Relaxed structures: F-43m LiZnP(110) on F-43m BeS(110)

3 cells of LiZnP(110) on 4 of BeS(110), with [1-1-2] along [1-10]; the film is strained by −1.3% and −1.3% in the plane and +0.6% along its normal. The learned potential PET-MAD placed the film on the substrate, for up to three pairs of terminations. DFT then relaxed up to 6 Å on each side of the interface, with the rest of the substrate held and the rest of the film rigid, and the same atoms of each slab alone.

The interface (44 Be, 33 Li, 33 P, 44 S and 33 Zn atoms), relaxed in r2SCAN+rVV10:
187
Lattice="6.8798 0 0 0 9.7294 0 0 0 53.76" pbc="T T F"
S 1.717 3.59 6.825
S 5.157 3.59 6.825
S 1.717 8.455 6.825
S 5.157 8.455 6.825
Be 3.438 4.526 7.317
Be 6.877 4.526 7.317
Be 3.438 9.39 7.317
Be 6.877 9.39 7.317
S 0.002 1.22 8.633
S 3.441 1.22 8.633
Be 1.722 2.434 8.575
Be 5.162 2.434 8.575
S 0.002 6.085 8.633
S 3.441 6.085 8.633
Be 1.722 7.299 8.575
Be 5.162 7.299 8.575
S 1.72 3.641 10.331
S 5.16 3.641 10.331
S 1.72 8.506 10.331
S 5.16 8.506 10.331
Be 0.001 4.861 10.362
Be 3.441 4.861 10.362
Be 0.001 9.726 10.362
Be 3.441 9.726 10.362
S 0 1.216 12.055
S 3.44 1.216 12.055
Be 1.72 2.432 12.055
Be 5.16 2.432 12.055
S 0 6.081 12.055
S 3.44 6.081 12.055
Be 1.72 7.297 12.055
Be 5.16 7.297 12.055
Be 0 0 13.775
Be 3.44 0 13.775
S 1.72 3.649 13.775
S 5.16 3.649 13.775
Be 0 4.865 13.775
Be 3.44 4.865 13.775
S 1.72 8.513 13.775
S 5.16 8.513 13.775
S 0 1.216 15.495
S 3.44 1.216 15.495
Be 1.72 2.432 15.495
Be 5.16 2.432 15.495
S 0 6.081 15.495
S 3.44 6.081 15.495
Be 1.72 7.297 15.495
Be 5.16 7.297 15.495
Be 0 0 17.215
Be 3.44 0 17.215
S 1.72 3.649 17.215
S 5.16 3.649 17.215
Be 0 4.865 17.215
Be 3.44 4.865 17.215
S 1.72 8.513 17.215
S 5.16 8.513 17.215
S 0 1.216 18.935
S 3.44 1.216 18.935
Be 1.72 2.432 18.935
Be 5.16 2.432 18.935
S 0 6.081 18.935
S 3.44 6.081 18.935
Be 1.72 7.297 18.935
Be 5.16 7.297 18.935
S 5.163 3.687 20.607
Be 3.434 4.879 20.619
S 1.705 8.496 20.642
Be 6.877 9.717 20.61
S 1.728 3.65 20.657
Be 0.016 4.891 20.709
S 5.171 8.484 20.666
Be 3.44 9.698 20.654
S 6.855 1.276 22.294
Be 5.106 2.439 22.264
S 3.421 6.142 22.343
S 3.474 1.19 22.357
Be 1.761 2.404 22.369
Be 1.689 7.33 22.417
Be 5.214 7.259 22.414
S 0.02 6.024 22.54
Be 3.354 4.565 23.56
Be 0 9.487 23.601
S 5.014 3.553 23.975
S 1.776 8.713 24.003
Be 3.607 0.027 24.131
S 1.742 3.52 24.146
S 5.244 8.425 24.148
Be 6.788 4.528 24.283
Li 3.534 3.131 25.916
Li 6.479 6.966 26.074
Li 1.712 9.652 26.305
P 4.144 0.82 26.401
P 6.547 4.294 26.57
Zn 6.159 1.992 26.846
P 1.956 7.292 26.784
Zn 3.991 8.286 26.992
Zn 1.717 5.108 27.151
P 0.741 0.892 28.493
Zn 3.054 1.647 28.473
Zn 5.383 4.968 28.526
Li 5.366 0.061 28.577
Li 0.814 3.298 28.641
P 3.165 4.044 28.591
P 5.414 7.368 28.61
Zn 0.811 8.142 28.649
Li 3.14 6.513 28.772
Li 1.892 0.094 30.58
P 4.204 0.874 30.574
Zn 6.501 1.692 30.599
Li 4.221 3.302 30.621
P 6.516 4.124 30.601
Zn 1.936 4.909 30.621
Li 6.512 6.553 30.628
Zn 4.231 8.188 30.631
P 1.929 7.373 30.675
Li 5.361 0.074 32.634
P 0.784 0.875 32.635
Zn 3.081 1.685 32.634
Li 0.774 3.317 32.634
P 3.077 4.119 32.635
Zn 5.374 4.928 32.634
Li 3.068 6.56 32.634
P 5.37 7.362 32.635
Zn 0.788 8.171 32.634
Li 1.921 0.074 34.658
P 4.224 0.875 34.659
Zn 6.521 1.685 34.657
Li 4.214 3.317 34.658
P 6.517 4.119 34.659
Zn 1.934 4.928 34.657
Li 6.507 6.56 34.658
P 1.931 7.362 34.659
Zn 4.227 8.171 34.657
Li 5.361 0.074 36.682
P 0.784 0.875 36.683
Zn 3.081 1.685 36.681
Li 0.774 3.317 36.682
P 3.077 4.119 36.683
Zn 5.374 4.928 36.681
Li 3.068 6.56 36.682
P 5.37 7.362 36.683
Zn 0.788 8.171 36.681
Li 1.921 0.074 38.706
P 4.224 0.875 38.707
Zn 6.521 1.685 38.705
Li 4.214 3.317 38.706
P 6.517 4.119 38.707
Zn 1.934 4.928 38.705
Li 6.507 6.56 38.706
P 1.931 7.362 38.707
Zn 4.227 8.171 38.705
Li 5.361 0.074 40.73
P 0.784 0.875 40.73
Zn 3.081 1.685 40.729
Li 0.774 3.317 40.73
P 3.077 4.119 40.73
Zn 5.374 4.928 40.729
Li 3.068 6.56 40.73
P 5.37 7.362 40.73
Zn 0.788 8.171 40.729
Li 1.917 0.078 42.745
P 4.219 0.88 42.73
Zn 6.512 1.691 42.734
Li 4.211 3.321 42.745
P 6.512 4.123 42.73
Zn 1.926 4.934 42.734
Li 6.504 6.564 42.745
P 1.926 7.367 42.73
Zn 4.219 8.177 42.734
Li 5.393 0.053 44.698
Li 0.806 3.296 44.698
Li 3.1 6.539 44.698
P 0.813 0.858 44.791
Zn 3.118 1.659 44.799
P 3.106 4.101 44.791
Zn 5.411 4.903 44.799
P 5.399 7.344 44.791
Zn 0.825 8.146 44.799
Zn 6.243 1.885 46.364
Zn 1.657 5.128 46.364
Zn 3.95 8.371 46.364
P 4.205 0.895 46.819
P 6.498 4.138 46.819
P 1.912 7.382 46.819
Li 1.857 0.128 47.006
Li 4.15 3.371 47.006
Li 6.443 6.614 47.006

The strained slab of F-43m LiZnP(110) alone (33 Li, 33 P and 33 Zn atoms), relaxed in r2SCAN+rVV10:
99
Lattice="6.8798 0 0 0 9.7294 0 0 0 34.56" pbc="T T F"
Li 1.851 0.129 6.921
Li 4.145 3.373 6.92
Li 6.438 6.616 6.92
P 4.215 0.891 7.12
P 6.509 4.134 7.12
P 1.922 7.377 7.12
Zn 6.253 1.882 7.596
Zn 1.667 5.125 7.596
Zn 3.96 8.368 7.596
Zn 3.125 1.661 9.141
Zn 5.419 4.904 9.141
Zn 0.832 8.147 9.141
Li 5.398 0.054 9.247
P 0.82 0.86 9.172
Li 0.812 3.297 9.247
P 3.113 4.103 9.172
Li 3.105 6.54 9.248
P 5.406 7.346 9.172
Li 1.924 0.074 11.212
P 4.228 0.879 11.221
Zn 6.525 1.687 11.226
Li 4.218 3.317 11.212
P 6.521 4.122 11.221
Zn 1.939 4.93 11.226
Li 6.511 6.56 11.212
P 1.935 7.365 11.221
Zn 4.232 8.174 11.226
Li 5.369 0.073 13.234
P 0.792 0.875 13.235
Zn 3.089 1.684 13.233
Li 0.782 3.316 13.234
P 3.085 4.118 13.235
Zn 5.382 4.927 13.233
Li 3.075 6.559 13.234
P 5.378 7.361 13.235
Zn 0.795 8.17 13.233
Li 1.929 0.073 15.258
P 4.232 0.875 15.259
Zn 6.528 1.684 15.257
Li 4.222 3.316 15.258
P 6.525 4.118 15.259
Zn 1.942 4.927 15.257
Li 6.515 6.559 15.258
P 1.938 7.361 15.259
Zn 4.235 8.17 15.257
Li 5.369 0.073 17.282
P 0.792 0.875 17.282
Zn 3.089 1.684 17.281
Li 0.782 3.316 17.282
P 3.085 4.118 17.282
Zn 5.382 4.927 17.281
Li 3.075 6.559 17.282
P 5.378 7.361 17.282
Zn 0.795 8.17 17.281
Li 1.929 0.073 19.305
P 4.232 0.875 19.306
Zn 6.528 1.684 19.305
Li 4.222 3.316 19.305
P 6.525 4.118 19.306
Zn 1.942 4.927 19.305
Li 6.515 6.559 19.305
P 1.938 7.361 19.306
Zn 4.235 8.17 19.305
Li 5.369 0.073 21.329
P 0.792 0.875 21.33
Zn 3.089 1.684 21.328
Li 0.782 3.316 21.329
P 3.085 4.118 21.33
Zn 5.382 4.927 21.328
Li 3.075 6.559 21.329
P 5.378 7.361 21.33
Zn 0.795 8.17 21.328
Li 1.925 0.077 23.345
P 4.227 0.88 23.329
Zn 6.52 1.69 23.334
Li 4.218 3.32 23.345
P 6.52 4.123 23.329
Zn 1.934 4.933 23.334
Li 6.512 6.563 23.345
P 1.934 7.366 23.329
Zn 4.227 8.176 23.334
Li 5.401 0.052 25.298
Li 0.814 3.295 25.298
Li 3.107 6.538 25.298
P 0.82 0.857 25.39
Zn 3.126 1.659 25.398
P 3.114 4.101 25.39
Zn 5.419 4.902 25.398
P 5.407 7.344 25.39
Zn 0.833 8.145 25.398
Zn 6.251 1.884 26.964
Zn 1.664 5.127 26.964
Zn 3.958 8.371 26.964
P 4.213 0.895 27.419
P 6.506 4.138 27.419
P 1.919 7.381 27.419
Li 1.865 0.127 27.606
Li 4.158 3.37 27.606
Li 6.451 6.613 27.606
